Relaxed surfaces of SZr4Se (P4mm)

Miller indices refer to the conventional cell with roughly a = 3.6 Å, c = 9.8 Å. A slab's termination, or an adsorbate's site, needn't be the most stable one. Unless it was free, the lattice is the bulk crystal's, which may come from another functional.

A (001) slab (2 S, 2 Se and 8 Zr atoms), relaxed in r2SCAN with the first 5 atoms held:
12
Lattice="3.6811 0 0 0 3.6811 0 0 0 31.1499" pbc="T T F"
Zr 0 0 11.764
Zr 1.841 1.841 13.761
S 0 0 14.435
Se 1.841 1.841 16.714
Zr 0 0 17.57
Se 1.841 1.841 7.411
Zr 0 0 8.364
Zr 1.841 1.841 10.289
Zr 1.841 1.841 19.544
Zr 0 0 21.01
Zr 1.841 1.841 22.968
S 0 0 23.703
